Relaxed structures from a DFT study of gaseous FeMe; name: methyliron

They can include metastable forms and fragments. An ion may have rearranged or come apart. Learned potentials proposed many of the starting structures.

The neutral form of FeMe (1 C, 1 Fe and 3 H atoms, quartet), relaxed in ωB97X-D3(BJ):
5
pbc="F F F"
Fe -1.731 0.354 -0.305
C 0.169 -0.034 0.03
H 0.286 -0.438 1.039
H 0.523 -0.767 -0.7
H 0.753 0.885 -0.064

The cation of FeMe (1 C, 1 Fe and 3 H atoms, charge +1, quintet), relaxed in ωB97X-D3(BJ):
5
pbc="F F F"
Fe -1.7 0.332 -0.302
C 0.182 -0.035 0.033
H 0.276 -0.422 1.051
H 0.51 -0.777 -0.7
H 0.732 0.902 -0.082

The anion of FeMe (1 C, 1 Fe and 3 H atoms, charge -1, quintet), relaxed in ωB97X-D3(BJ):
5
pbc="F F F"
Fe -1.838 0.311 -0.326
C 0.172 -0.028 0.03
H 0.33 -0.415 1.048
H 0.578 -0.766 -0.678
H 0.757 0.898 -0.074
